Relaxed structures: P4132 Ta3Al2C(100) on Fm-3m CaO(100)

1 cell of Ta3Al2C(100) on 4 of CaO(100), with [001] along [011]; the film is strained by −3.8% and −3.8% in the plane and +3.4% along its normal. The learned potential PET-MAD placed the film on the substrate, for up to three pairs of terminations. DFT then relaxed up to 6 Å on each side of the interface, with the rest of the substrate held and the rest of the film rigid, and the same atoms of each slab alone.

The interface (14 Al, 7 C, 32 Ca, 32 O and 21 Ta atoms), relaxed in r2SCAN+rVV10:
106
Lattice="6.7783 0 0 0 6.7783 0 0 0 44.8" pbc="T T F"
Ca 1.696 1.692 7.042
Ca 5.085 1.692 7.042
Ca 1.696 5.081 7.042
Ca 5.085 5.081 7.042
O -0.001 3.386 7.073
O 3.389 3.386 7.073
O -0.001 6.775 7.073
O 3.389 6.775 7.073
O 1.694 1.694 9.418
O 5.083 1.694 9.418
Ca 0.001 3.388 9.408
Ca 3.39 3.388 9.408
O 1.694 5.084 9.418
O 5.083 5.084 9.418
Ca 0.001 6.777 9.408
Ca 3.39 6.777 9.408
O 0 0 11.8
O 3.389 0 11.8
Ca 1.695 1.695 11.8
Ca 5.084 1.695 11.8
O 0 3.389 11.8
O 3.389 3.389 11.8
Ca 1.695 5.084 11.8
Ca 5.084 5.084 11.8
Ca 0 0 14.196
Ca 3.389 0 14.196
O 1.695 1.695 14.196
O 5.084 1.695 14.196
Ca 0 3.389 14.196
Ca 3.389 3.389 14.196
O 1.695 5.084 14.196
O 5.084 5.084 14.196
O 0 0 16.593
O 3.389 0 16.593
Ca 1.695 1.695 16.593
Ca 5.084 1.695 16.593
O 0 3.389 16.593
O 3.389 3.389 16.593
Ca 1.695 5.084 16.593
Ca 5.084 5.084 16.593
Ca 0 0 18.989
Ca 3.389 0 18.989
O 1.695 1.695 18.989
O 5.084 1.695 18.989
Ca 0 3.389 18.989
Ca 3.389 3.389 18.989
O 1.695 5.084 18.989
O 5.084 5.084 18.989
Ca 1.657 1.681 21.323
O 3.416 6.77 21.342
Ca 5.111 1.685 21.371
O 3.403 3.397 21.399
O 6.764 3.403 21.4
Ca 1.672 5.111 21.396
Ca 5.108 5.085 21.406
O 6.75 6.768 21.357
O 1.651 1.683 23.528
Ca 3.394 0.095 23.614
Ca 0.046 3.327 23.784
Ca 3.295 3.273 23.767
O 1.761 5.189 23.841
O 5.142 5.018 23.873
O 5.007 1.641 23.966
Ca 0.035 0.128 24.189
Al 2.209 5.375 25.667
Ta 4.997 4.799 25.954
Ta 4.627 1.536 26.354
Al 0.251 2.859 26.748
C 5.694 6.587 26.869
Al 2.003 0.914 27.251
Ta 2.917 3.511 27.312
Ta 0.486 5.376 27.713
Ta 4.032 5.959 28.335
Al 5.32 3.481 28.498
Ta 6.197 0.9 28.791
C 2.301 4.8 28.883
Al 3.573 1.725 29.298
Ta 1.115 3.081 29.502
Ta 1.729 6.47 30.112
Al 6.041 5.171 30.292
C 0.523 1.344 30.683
Ta 3.44 4.242 30.69
Al 4.319 0.091 31.13
Ta 5.646 2.552 31.292
Ta 2.244 1.949 31.957
Al 0.935 4.416 32.112
Ta 0.048 0.24 32.534
C 3.932 3.131 32.534
Al 2.654 6.126 32.946
Ta 5.119 4.809 33.094
Ta 4.51 1.42 33.747
Al 0.205 2.748 33.906
C 5.691 6.484 34.327
Ta 2.797 3.613 34.362
Al 1.957 1.034 34.758
Ta 0.638 5.34 34.945
Ta 3.996 5.948 35.575
Al 5.313 3.457 35.716
Ta 6.25 0.885 36.058
C 2.293 4.748 36.172
Al 3.632 1.614 36.695
Ta 1.108 3.049 36.895
Ta 1.668 6.357 37.452
Al 5.947 5.275 37.578
Ta 3.497 4.082 37.703
C 0.607 1.271 37.801

The strained slab of P4132 Ta3Al2C(100) alone (14 Al, 7 C and 21 Ta atoms), relaxed in r2SCAN+rVV10:
42
Lattice="6.7783 0 0 0 6.7783 0 0 0 25.6" pbc="T T F"
Al 2.67 6.009 6.75
Ta 5.016 4.79 7.03
Ta 4.493 1.431 7.563
Al 0.161 2.837 7.603
C 5.698 6.561 7.97
Ta 2.819 3.62 8.212
Al 1.893 1.025 8.482
Ta 0.555 5.382 8.705
Ta 4.003 5.953 9.394
Al 5.31 3.471 9.471
Ta 6.173 0.885 9.865
C 2.291 4.787 9.92
Al 3.565 1.764 10.337
Ta 1.098 3.082 10.516
Ta 1.715 6.467 11.174
Al 6.031 5.155 11.306
C 0.518 1.359 11.729
Ta 3.426 4.254 11.739
Al 4.311 0.094 12.166
Ta 5.63 2.557 12.315
Ta 2.232 1.953 12.989
Al 0.922 4.419 13.144
Ta 0.035 0.243 13.566
C 3.919 3.134 13.566
Al 2.641 6.129 13.978
Ta 5.106 4.813 14.127
Ta 4.498 1.424 14.779
Al 0.192 2.752 14.939
Ta 2.784 3.617 15.394
C 5.678 6.487 15.359
Al 1.944 1.038 15.79
Ta 0.625 5.344 15.977
Ta 3.983 5.951 16.607
Al 5.301 3.461 16.748
Ta 6.237 0.889 17.09
C 2.28 4.752 17.204
Al 3.62 1.618 17.728
Ta 1.095 3.052 17.928
Ta 1.655 6.36 18.484
Al 5.935 5.278 18.61
Ta 3.484 4.086 18.736
C 0.595 1.275 18.833

The interface (14 Al, 7 C, 32 Ca, 32 O and 21 Ta atoms), relaxed in r2SCAN+rVV10:
106
Lattice="6.7783 0 0 0 6.7783 0 0 0 44.8" pbc="T T F"
Ca 1.696 1.692 6.719
Ca 5.085 1.692 6.719
Ca 1.696 5.081 6.719
Ca 5.085 5.081 6.719
O -0.001 3.386 6.75
O 3.389 3.386 6.75
O -0.001 6.775 6.75
O 3.389 6.775 6.75
O 1.694 1.694 9.095
O 5.083 1.694 9.095
Ca 0.001 3.388 9.085
Ca 3.39 3.388 9.085
O 1.694 5.084 9.095
O 5.083 5.084 9.095
Ca 0.001 6.777 9.085
Ca 3.39 6.777 9.085
O 0 0 11.477
O 3.389 0 11.477
Ca 1.695 1.695 11.477
Ca 5.084 1.695 11.477
O 0 3.389 11.477
O 3.389 3.389 11.477
Ca 1.695 5.084 11.477
Ca 5.084 5.084 11.477
Ca 0 0 13.873
Ca 3.389 0 13.873
O 1.695 1.695 13.873
O 5.084 1.695 13.873
Ca 0 3.389 13.873
Ca 3.389 3.389 13.873
O 1.695 5.084 13.873
O 5.084 5.084 13.873
O 0 0 16.27
O 3.389 0 16.27
Ca 1.695 1.695 16.27
Ca 5.084 1.695 16.27
O 0 3.389 16.27
O 3.389 3.389 16.27
Ca 1.695 5.084 16.27
Ca 5.084 5.084 16.27
Ca 0 0 18.666
Ca 3.389 0 18.666
O 1.695 1.695 18.666
O 5.084 1.695 18.666
Ca 0 3.389 18.666
Ca 3.389 3.389 18.666
O 1.695 5.084 18.666
O 5.084 5.084 18.666
Ca 5.118 1.685 21.024
Ca 1.675 5.086 20.991
Ca 1.661 1.681 21.054
O 0.024 3.413 21.069
O 3.36 3.416 21.063
Ca 5.118 5.081 21.096
O 0.019 6.747 21.053
O 3.37 6.739 21.058
O 1.669 1.668 23.288
O 5.052 1.679 23.267
Ca 3.449 0.045 23.378
Ca 3.398 3.27 23.398
O 5.125 5.067 23.398
Ca 6.719 3.322 23.595
Ca 6.714 0.132 23.748
O 1.803 5.105 24.037
C 6.256 2.189 26.021
Ta 2.21 5.033 25.95
Al 3.376 0.737 26.45
Ta 4.554 3.248 26.503
Ta 1.237 2.642 26.96
Al 6.606 5.166 27.248
C 2.908 3.861 27.684
Ta 5.822 1.027 27.797
Al 1.626 0.077 28.195
Ta 4.11 5.559 28.309
Ta 3.516 2.178 28.948
Al 5.98 3.499 29.112
Ta 1.79 4.365 29.502
C 4.687 0.477 29.552
Al 0.917 1.766 29.97
Ta 6.387 6.065 30.147
Ta 3 6.674 30.797
Al 4.305 4.21 30.932
Ta 5.21 1.606 31.361
C 1.321 5.477 31.361
Al 2.591 2.489 31.792
Ta 0.128 3.798 31.942
Ta 0.734 0.413 32.619
Al 5.05 5.879 32.76
C 6.327 2.089 33.189
Ta 2.446 4.994 33.18
Al 3.325 0.817 33.617
Ta 4.645 3.281 33.753
Ta 1.251 2.674 34.406
Al 6.717 5.135 34.587
Ta 5.832 0.962 35.042
C 2.959 3.853 34.994
Al 1.645 0.102 35.457
Ta 4.142 5.561 35.528
Ta 3.564 2.141 36.217
Al 5.982 3.466 36.446
Ta 1.788 4.386 36.696
C 4.709 0.48 36.93
Ta 6.371 6.089 37.338
Al 1.037 1.762 37.363
Ta 2.962 6.61 37.903
Al 4.166 4.216 38.164

The strained slab of P4132 Ta3Al2C(100) alone (14 Al, 7 C and 21 Ta atoms), relaxed in r2SCAN+rVV10:
42
Lattice="6.7783 0 0 0 6.7783 0 0 0 25.6" pbc="T T F"
C 6.204 2.103 6.725
Ta 2.273 5.048 6.853
Al 3.416 0.738 7
Ta 4.585 3.243 7.116
Ta 1.2 2.617 7.582
Al 6.612 5.14 7.924
C 2.917 3.81 8.343
Ta 5.828 1.002 8.494
Al 1.642 0.075 8.853
Ta 4.121 5.55 8.974
Ta 3.522 2.179 9.591
Al 5.983 3.48 9.783
C 4.672 0.456 10.23
Ta 1.795 4.354 10.174
Al 0.925 1.745 10.638
Ta 6.388 6.045 10.819
Ta 2.997 6.659 11.466
Al 4.304 4.192 11.599
Ta 5.21 1.591 12.02
C 1.319 5.458 12.032
Al 2.589 2.471 12.46
Ta 0.127 3.78 12.61
Ta 0.733 0.395 13.287
Al 5.048 5.861 13.428
Ta 2.445 4.976 13.848
C 6.325 2.071 13.857
Al 3.324 0.799 14.285
Ta 4.644 3.263 14.421
Ta 1.25 2.656 15.075
Al 6.715 5.117 15.255
Ta 5.83 0.944 15.711
C 2.958 3.836 15.662
Al 1.643 0.085 16.125
Ta 4.14 5.543 16.196
Ta 3.562 2.123 16.886
Al 5.981 3.448 17.114
Ta 1.787 4.368 17.364
C 4.707 0.462 17.599
Al 1.036 1.744 18.031
Ta 6.37 6.071 18.006
Ta 2.961 6.592 18.571
Al 4.165 4.198 18.833

The interface (14 Al, 7 C, 32 Ca, 32 O and 21 Ta atoms), relaxed in r2SCAN+rVV10:
106
Lattice="6.7783 0 0 0 6.7783 0 0 0 44.8" pbc="T T F"
Ca 1.696 1.692 6.894
Ca 5.085 1.692 6.894
O -0.001 3.386 6.925
O 3.389 3.386 6.925
Ca 1.696 5.081 6.894
Ca 5.085 5.081 6.894
O -0.001 6.775 6.925
O 3.389 6.775 6.925
O 1.694 1.694 9.27
O 5.083 1.694 9.27
Ca 0.001 3.388 9.26
Ca 3.39 3.388 9.26
O 1.694 5.084 9.27
O 5.083 5.084 9.27
Ca 0.001 6.777 9.26
Ca 3.39 6.777 9.26
O 0 0 11.652
O 3.389 0 11.652
Ca 1.695 1.695 11.652
Ca 5.084 1.695 11.652
O 0 3.389 11.652
O 3.389 3.389 11.652
Ca 1.695 5.084 11.652
Ca 5.084 5.084 11.652
Ca 0 0 14.048
Ca 3.389 0 14.048
O 1.695 1.695 14.048
O 5.084 1.695 14.048
Ca 0 3.389 14.048
Ca 3.389 3.389 14.048
O 1.695 5.084 14.048
O 5.084 5.084 14.048
O 0 0 16.445
O 3.389 0 16.445
Ca 1.695 1.695 16.445
Ca 5.084 1.695 16.445
O 0 3.389 16.445
O 3.389 3.389 16.445
Ca 1.695 5.084 16.445
Ca 5.084 5.084 16.445
Ca 0 0 18.841
Ca 3.389 0 18.841
O 1.695 1.695 18.841
O 5.084 1.695 18.841
Ca 0 3.389 18.841
Ca 3.389 3.389 18.841
O 1.695 5.084 18.841
O 5.084 5.084 18.841
Ca 1.687 1.706 21.236
Ca 5.098 1.711 21.188
O 0.034 3.405 21.244
O 3.369 3.4 21.239
Ca 1.702 5.063 21.189
Ca 5.091 5.058 21.235
O 0.024 6.744 21.238
O 3.37 6.756 21.219
O 5.092 1.698 23.439
Ca 3.43 0.098 23.54
O 1.668 1.661 23.508
O 5.105 5.06 23.485
Ca 6.692 0.013 23.61
Ca 3.495 3.303 23.728
Ca 6.744 3.287 23.76
O 1.797 5.068 24.048
Ta 2.12 5.138 25.99
Al 4.647 6.34 26.325
C 3.312 3.582 26.509
Ta 0.4 0.462 26.922
Al 6.378 4.571 27.04
Ta 4.828 2.266 27.239
Ta 1.647 2.808 27.8
Al 2.892 0.346 27.99
C 6.618 1.732 28.429
Ta 3.785 4.529 28.499
Al 1.177 5.4 28.894
Ta 5.468 6.743 29.075
Ta 6.088 3.333 29.685
Al 3.607 2.013 29.831
Ta 1.007 1.129 30.249
C 4.926 5.028 30.285
Al 1.901 3.737 30.703
Ta 3.217 6.212 30.874
Ta 6.601 5.604 31.539
Al 5.282 1.304 31.681
C 1.501 0.019 32.103
Ta 4.396 3.906 32.103
Al 0.226 3.021 32.52
Ta 2.687 1.707 32.675
Ta 2.084 5.091 33.323
Al 4.552 6.413 33.494
Ta 0.379 0.523 33.936
C 3.256 3.38 33.909
Al 6.278 4.697 34.342
Ta 4.969 2.223 34.49
Ta 1.55 2.833 35.133
Al 2.893 0.371 35.322
Ta 3.753 4.529 35.684
C 6.591 1.702 35.768
Al 1.157 5.407 36.189
Ta 5.484 6.696 36.299
Ta 6.015 3.461 36.974
Ta 1.068 1.126 37.326
Al 3.69 1.932 37.262
C 4.848 5.055 37.568
Al 1.836 3.67 38.02
Ta 3.212 6.069 37.992

The strained slab of P4132 Ta3Al2C(100) alone (14 Al, 7 C and 21 Ta atoms), relaxed in r2SCAN+rVV10:
42
Lattice="6.7783 0 0 0 6.7783 0 0 0 25.6" pbc="T T F"
Al 4.646 6.437 6.823
Ta 2.231 5.079 6.869
C 3.326 3.509 7.316
Ta 0.406 0.434 7.56
Al 6.375 4.577 7.663
Ta 4.851 2.237 7.959
Ta 1.637 2.767 8.539
Al 2.927 0.316 8.693
C 6.636 1.675 9.117
Ta 3.789 4.522 9.217
Al 1.182 5.374 9.569
Ta 5.491 6.707 9.757
Ta 6.104 3.3 10.381
Al 3.626 1.987 10.541
Ta 1.024 1.101 10.95
C 4.953 5.003 10.99
Al 1.915 3.715 11.401
Ta 3.237 6.185 11.573
Ta 6.625 5.576 12.237
Al 5.304 1.277 12.38
Ta 4.418 3.879 12.802
C 1.523 6.77 12.802
Al 0.248 2.994 13.219
Ta 2.709 1.681 13.374
Ta 2.106 5.064 14.022
Al 4.574 6.386 14.193
Ta 0.401 0.497 14.635
C 3.278 3.353 14.608
Al 6.3 4.671 15.041
Ta 4.99 2.196 15.188
Ta 1.571 2.807 15.831
Al 2.915 0.344 16.021
Ta 3.775 4.503 16.383
C 6.613 1.675 16.467
Al 1.178 5.38 16.888
Ta 5.505 6.669 16.997
Ta 6.037 3.434 17.673
Ta 1.089 1.099 18.025
Al 3.712 1.905 17.961
C 4.869 5.029 18.266
Al 1.857 3.644 18.719
Ta 3.234 6.042 18.69
